Relaxed surfaces of VMoO5 (P4/n)

Miller indices refer to the conventional cell with roughly a = 6.6 Å, c = 4.3 Å. A slab's termination, or an adsorbate's site, needn't be the most stable one. Unless it was free, the lattice is the bulk crystal's, which may come from another functional.

A (001) slab with OH added as an adsorbate (HMo4O21V4, net moment 1 μB), relaxed in r2SCAN+rVV10+U with the first 8 atoms held:
30
Lattice="6.5525 0 0 0 6.5525 0 0 0 24.7543" pbc="T T F"
O 4.912 4.916 5.941
V 4.912 4.916 7.5
O 5.247 0.263 7.954
O 4.578 3.016 7.954
O 0.259 4.579 7.954
O 3.013 5.253 7.955
Mo 4.912 1.64 8.986
Mo 1.635 4.915 8.985
O 3.453 1.271 9.932
O 6.386 1.954 9.929
O 1.98 3.475 9.97
O 1.301 6.351 9.975
O 4.955 5.158 10.314
V 1.644 1.64 10.525
O 4.633 2.973 11.791
V 4.888 5.032 11.913
O 1.623 1.673 12.132
O 0.247 4.804 12.247
O 2.979 5.263 12.169
O 5.049 0.355 12.538
Mo 4.847 1.993 13.242
Mo 1.635 5.062 13.267
O 4.738 4.069 13.874
O 3.415 1.654 14.28
O 6.361 1.997 14.268
O 1.815 3.66 14.33
O 1.399 6.474 14.321
V 1.583 1.793 14.667
H 5.057 4.325 14.746
O 1.581 1.784 16.226

A (001) slab with O added as an adsorbate (Mo4O21V4), relaxed in r2SCAN+rVV10+U with the first 8 atoms held:
29
Lattice="6.5525 0 0 0 6.5525 0 0 0 24.7543" pbc="T T F"
O 4.912 4.916 5.941
V 4.912 4.916 7.5
O 5.247 0.263 7.954
O 4.578 3.016 7.954
O 0.259 4.579 7.954
O 3.013 5.253 7.955
Mo 4.912 1.64 8.986
Mo 1.635 4.915 8.985
O 1.995 3.456 9.936
O 1.309 6.383 9.936
O 3.468 1.309 9.963
O 6.341 1.976 9.991
O 4.729 4.943 10.244
V 1.635 1.641 10.538
O 0.323 4.577 11.803
V 4.78 4.939 11.848
O 1.639 1.596 12.145
O 5.01 0.296 12.172
O 4.537 3.04 12.229
O 2.912 5.116 12.43
Mo 4.818 1.655 13.256
Mo 1.344 4.886 13.303
O 5.945 4.86 13.645
O 6.27 1.834 14.263
O 1.755 3.454 14.276
O 3.448 1.438 14.358
O 1.424 6.361 14.382
V 1.561 1.601 14.686
O 1.539 1.662 16.239

A (001) slab with O added as an adsorbate (Mo4O21V4), relaxed in r2SCAN+rVV10+U with the first 8 atoms held:
29
Lattice="6.5525 0 0 0 6.5525 0 0 0 24.7543" pbc="T T F"
O 4.912 4.916 5.941
V 4.912 4.916 7.5
O 5.247 0.263 7.954
O 4.578 3.016 7.954
O 0.259 4.579 7.954
O 3.013 5.253 7.955
Mo 4.912 1.64 8.986
Mo 1.635 4.915 8.985
O 1.981 3.455 9.936
O 3.485 1.292 9.99
O 6.349 1.956 9.982
O 1.302 6.346 9.994
O 4.996 4.849 10.116
V 1.64 1.643 10.552
V 4.96 4.801 11.711
O 3.054 5.205 12.104
O 1.641 1.733 12.152
O 4.59 2.961 12.252
O 0.271 4.394 12.259
O 5.246 0.077 12.356
Mo 1.725 4.817 13.219
Mo 4.835 1.535 13.292
O 1.21 6.235 14.062
O 3.407 1.222 14.262
O 6.171 1.85 14.386
O 2.967 3.952 14.42
O 1.609 3.439 14.655
V 1.515 1.464 14.805
O 1.549 1.222 16.346

A (001) slab with O2H added as an adsorbate (HMo4O22V4, net moment 1 μB), relaxed in r2SCAN+rVV10+U with the first 8 atoms held:
31
Lattice="6.5525 0 0 0 6.5525 0 0 0 24.7543" pbc="T T F"
O 4.912 4.916 5.941
V 4.912 4.916 7.5
O 5.247 0.263 7.954
O 4.578 3.016 7.954
O 0.259 4.579 7.954
O 3.013 5.253 7.955
Mo 4.912 1.64 8.986
Mo 1.635 4.915 8.985
O 3.451 1.275 9.924
O 6.359 1.958 9.976
O 1.973 3.472 9.969
O 1.297 6.359 9.964
O 4.853 5.102 10.251
V 1.641 1.636 10.529
O 4.507 2.995 11.858
V 4.834 5.02 11.857
O 1.652 1.635 12.136
O 0.223 4.767 12.126
O 2.94 5.25 12.267
O 5.06 0.338 12.47
Mo 4.883 1.943 13.228
Mo 1.525 5.016 13.282
O 4.904 4.165 13.871
O 6.404 1.977 14.215
O 1.928 3.587 14.246
O 3.513 1.629 14.325
O 1.457 6.465 14.343
V 1.631 1.759 14.65
O 6.018 4.636 14.659
H 5.655 5.44 15.063
O 1.607 1.787 16.207

A (001) slab with O2H added as an adsorbate (HMo4O22V4, net moment 1 μB), relaxed in r2SCAN+rVV10+U with the first 8 atoms held:
31
Lattice="6.5525 0 0 0 6.5525 0 0 0 24.7543" pbc="T T F"
O 4.912 4.916 5.941
V 4.912 4.916 7.5
O 5.247 0.263 7.954
O 4.578 3.016 7.954
O 0.259 4.579 7.954
O 3.013 5.253 7.955
Mo 4.912 1.64 8.986
Mo 1.635 4.915 8.985
O 3.469 1.3 9.965
O 6.347 1.973 9.983
O 1.967 3.47 9.968
O 1.291 6.357 9.968
O 4.923 4.908 10.145
V 1.636 1.637 10.539
V 4.895 4.913 11.747
O 1.657 1.639 12.142
O 5.227 0.232 12.201
O 4.558 3.044 12.207
O 3.003 5.244 12.164
O 0.202 4.583 12.265
Mo 4.912 1.642 13.223
Mo 1.638 4.916 13.241
O 6.315 1.956 14.232
O 4.606 5.015 14.239
O 3.56 1.328 14.306
O 1.995 3.534 14.274
O 1.347 6.312 14.271
V 1.658 1.65 14.695
O 5.617 4.736 15.057
H 5.322 5.054 15.933
O 1.62 1.647 16.263

A (001) slab with O2H added as an adsorbate (HMo4O22V4, net moment 1 μB), relaxed in r2SCAN+rVV10+U with the first 8 atoms held:
31
Lattice="6.5525 0 0 0 6.5525 0 0 0 24.7543" pbc="T T F"
O 4.912 4.916 5.941
V 4.912 4.916 7.5
O 5.247 0.263 7.954
O 4.578 3.016 7.954
O 0.259 4.579 7.954
O 3.013 5.253 7.955
Mo 4.912 1.64 8.986
Mo 1.635 4.915 8.985
O 3.47 1.304 9.969
O 6.347 1.975 9.981
O 1.967 3.472 9.972
O 1.292 6.357 9.967
O 4.925 4.903 10.141
V 1.635 1.637 10.541
V 4.901 4.922 11.743
O 1.65 1.635 12.144
O 5.235 0.242 12.186
O 4.565 3.063 12.241
O 3.017 5.255 12.173
O 0.205 4.592 12.264
Mo 4.916 1.637 13.229
Mo 1.645 4.916 13.241
O 3.56 1.315 14.299
O 6.31 1.942 14.254
O 2.001 3.531 14.264
O 4.632 5.065 14.284
O 1.351 6.3 14.283
V 1.656 1.642 14.707
O 5.621 4.657 15.063
H 5.295 4.768 15.978
O 1.628 1.661 16.277

A (001) slab with O2H added as an adsorbate (HMo4O22V4, net moment 1 μB), relaxed in r2SCAN+rVV10+U with the first 8 atoms held:
31
Lattice="6.5525 0 0 0 6.5525 0 0 0 24.7543" pbc="T T F"
O 4.912 4.916 5.941
V 4.912 4.916 7.5
O 5.247 0.263 7.954
O 4.578 3.016 7.954
O 0.259 4.579 7.954
O 3.013 5.253 7.955
Mo 4.912 1.64 8.986
Mo 1.635 4.915 8.985
O 3.468 1.303 9.967
O 6.348 1.978 9.98
O 1.966 3.474 9.973
O 1.292 6.357 9.967
O 4.93 4.897 10.145
V 1.635 1.637 10.54
V 4.901 4.92 11.747
O 1.651 1.635 12.142
O 5.233 0.247 12.172
O 4.566 3.057 12.241
O 3.013 5.255 12.163
O 0.202 4.587 12.279
Mo 4.919 1.632 13.226
Mo 1.65 4.912 13.242
O 6.318 1.936 14.247
O 3.558 1.306 14.293
O 2 3.524 14.266
O 4.585 5.072 14.262
O 1.351 6.295 14.284
V 1.661 1.638 14.7
O 5.534 4.648 15.089
H 5.153 4.746 15.984
O 1.635 1.657 16.269

A (001) slab with O2H added as an adsorbate (HMo4O22V4, net moment 1 μB), relaxed in r2SCAN+rVV10+U with the first 8 atoms held:
31
Lattice="6.5525 0 0 0 6.5525 0 0 0 24.7543" pbc="T T F"
O 4.912 4.916 5.941
V 4.912 4.916 7.5
O 5.247 0.263 7.954
O 4.578 3.016 7.954
O 0.259 4.579 7.954
O 3.013 5.253 7.955
Mo 4.912 1.64 8.986
Mo 1.635 4.915 8.985
O 3.47 1.3 9.968
O 6.347 1.975 9.983
O 1.967 3.473 9.97
O 1.294 6.356 9.97
O 4.923 4.906 10.14
V 1.636 1.638 10.541
V 4.898 4.914 11.741
O 1.651 1.64 12.143
O 5.23 0.231 12.202
O 4.562 3.051 12.224
O 3.017 5.249 12.178
O 0.199 4.579 12.268
Mo 4.913 1.638 13.229
Mo 1.64 4.916 13.241
O 6.309 1.956 14.247
O 3.555 1.321 14.298
O 1.998 3.538 14.273
O 4.627 5.056 14.299
O 1.346 6.306 14.275
V 1.652 1.647 14.706
O 5.613 4.675 15.094
H 5.307 4.879 16.001
O 1.621 1.655 16.276

A (001) slab with CO added as an adsorbate (CMo4O21V4), relaxed in r2SCAN+rVV10+U with the first 8 atoms held:
30
Lattice="6.5525 0 0 0 6.5525 0 0 0 24.7543" pbc="T T F"
O 4.912 4.916 5.941
V 4.912 4.916 7.5
O 5.247 0.263 7.954
O 4.578 3.016 7.954
O 0.259 4.579 7.954
O 3.013 5.253 7.955
Mo 4.912 1.64 8.986
Mo 1.635 4.915 8.985
O 3.476 1.306 9.98
O 6.348 1.973 9.98
O 1.972 3.475 9.974
O 1.3 6.356 9.973
O 4.911 4.916 10.122
V 1.636 1.639 10.545
V 4.913 4.917 11.72
O 1.634 1.638 12.146
O 5.255 0.214 12.249
O 0.216 4.576 12.237
O 3.061 5.257 12.245
O 4.571 3.069 12.251
Mo 4.912 1.64 13.249
Mo 1.636 4.915 13.245
O 3.537 1.297 14.284
O 6.284 1.978 14.29
O 1.975 3.538 14.28
O 1.294 6.288 14.284
V 1.635 1.637 14.723
C 4.891 4.92 15.058
O 4.884 4.935 16.182
O 1.64 1.638 16.284

A (001) slab with H2O added as an adsorbate (H2Mo4O21V4), relaxed in r2SCAN+rVV10+U with the first 8 atoms held:
31
Lattice="6.5525 0 0 0 6.5525 0 0 0 24.7543" pbc="T T F"
O 4.912 4.916 5.941
V 4.912 4.916 7.5
O 5.247 0.263 7.954
O 4.578 3.016 7.954
O 0.259 4.579 7.954
O 3.013 5.253 7.955
Mo 4.912 1.64 8.986
Mo 1.635 4.915 8.985
O 3.474 1.3 9.975
O 6.352 1.976 9.973
O 1.978 3.47 9.964
O 1.298 6.358 9.97
O 4.906 4.923 10.163
V 1.636 1.641 10.54
V 4.915 4.909 11.763
O 1.633 1.649 12.144
O 5.289 0.225 12.226
O 4.542 3.029 12.186
O 0.241 4.542 12.18
O 3.046 5.279 12.215
Mo 4.907 1.639 13.214
Mo 1.628 4.924 13.212
O 1.27 6.312 14.23
O 3.538 1.265 14.257
O 6.262 2.049 14.27
O 1.972 3.554 14.262
O 4.982 4.837 14.384
V 1.626 1.652 14.668
H 5.402 4.142 14.908
H 4.557 5.428 15.017
O 1.628 1.638 16.234

A (001) slab with H2O added as an adsorbate (H2Mo4O21V4), relaxed in r2SCAN+rVV10+U with the first 8 atoms held:
31
Lattice="6.5525 0 0 0 6.5525 0 0 0 24.7543" pbc="T T F"
O 4.912 4.916 5.941
V 4.912 4.916 7.5
O 5.247 0.263 7.954
O 4.578 3.016 7.954
O 0.259 4.579 7.954
O 3.013 5.253 7.955
Mo 4.912 1.64 8.986
Mo 1.635 4.915 8.985
O 3.473 1.298 9.974
O 6.352 1.979 9.974
O 1.976 3.472 9.966
O 1.297 6.358 9.969
O 4.911 4.917 10.157
V 1.636 1.639 10.539
V 4.913 4.912 11.757
O 1.636 1.641 12.142
O 5.287 0.234 12.204
O 4.538 3.036 12.193
O 0.233 4.543 12.19
O 3.043 5.283 12.2
Mo 4.911 1.638 13.207
Mo 1.633 4.916 13.206
O 1.984 3.54 14.245
O 1.28 6.295 14.238
O 3.545 1.247 14.252
O 6.273 2.037 14.255
O 4.927 4.897 14.381
V 1.633 1.64 14.66
H 5.338 4.241 14.957
H 4.519 5.547 14.966
O 1.634 1.638 16.226

A (001) slab with NH3 added as an adsorbate (H3Mo4NO20V4), relaxed in r2SCAN+rVV10+U with the first 8 atoms held:
32
Lattice="6.5525 0 0 0 6.5525 0 0 0 24.7543" pbc="T T F"
O 4.912 4.916 5.941
V 4.912 4.916 7.5
O 5.247 0.263 7.954
O 4.578 3.016 7.954
O 0.259 4.579 7.954
O 3.013 5.253 7.955
Mo 4.912 1.64 8.986
Mo 1.635 4.915 8.985
O 3.473 1.3 9.972
O 6.353 1.98 9.97
O 1.979 3.471 9.966
O 1.294 6.36 9.965
O 4.913 4.91 10.173
V 1.636 1.64 10.535
V 4.918 4.917 11.776
O 1.635 1.638 12.139
O 5.294 0.242 12.173
O 4.536 3.043 12.198
O 0.247 4.536 12.17
O 3.04 5.293 12.183
Mo 4.905 1.631 13.192
Mo 1.64 4.912 13.188
O 3.537 1.258 14.234
O 6.273 1.993 14.248
O 2.001 3.539 14.232
O 1.266 6.282 14.234
N 4.998 4.937 14.5
V 1.636 1.633 14.65
H 5.418 4.078 14.853
H 5.587 5.681 14.867
H 4.114 5.023 14.996
O 1.637 1.634 16.217

A (001) slab with NH3 added as an adsorbate (H3Mo4NO20V4), relaxed in r2SCAN+rVV10+U with the first 8 atoms held:
32
Lattice="6.5525 0 0 0 6.5525 0 0 0 24.7543" pbc="T T F"
O 4.912 4.916 5.941
V 4.912 4.916 7.5
O 5.247 0.263 7.954
O 4.578 3.016 7.954
O 0.259 4.579 7.954
O 3.013 5.253 7.955
Mo 4.912 1.64 8.986
Mo 1.635 4.915 8.985
O 3.47 1.297 9.971
O 6.356 1.983 9.967
O 1.979 3.472 9.966
O 1.294 6.359 9.967
O 4.913 4.908 10.184
V 1.636 1.639 10.535
V 4.918 4.914 11.788
O 1.632 1.64 12.14
O 5.314 0.247 12.157
O 4.513 3.033 12.181
O 0.252 4.513 12.162
O 3.04 5.316 12.181
Mo 4.902 1.628 13.175
Mo 1.64 4.913 13.176
O 3.533 1.229 14.208
O 6.268 2.018 14.226
O 2.023 3.546 14.221
O 1.239 6.279 14.217
N 5.005 4.905 14.405
V 1.632 1.634 14.62
H 5.476 4.061 14.732
H 5.554 5.67 14.792
H 4.119 4.924 14.905
O 1.634 1.634 16.186
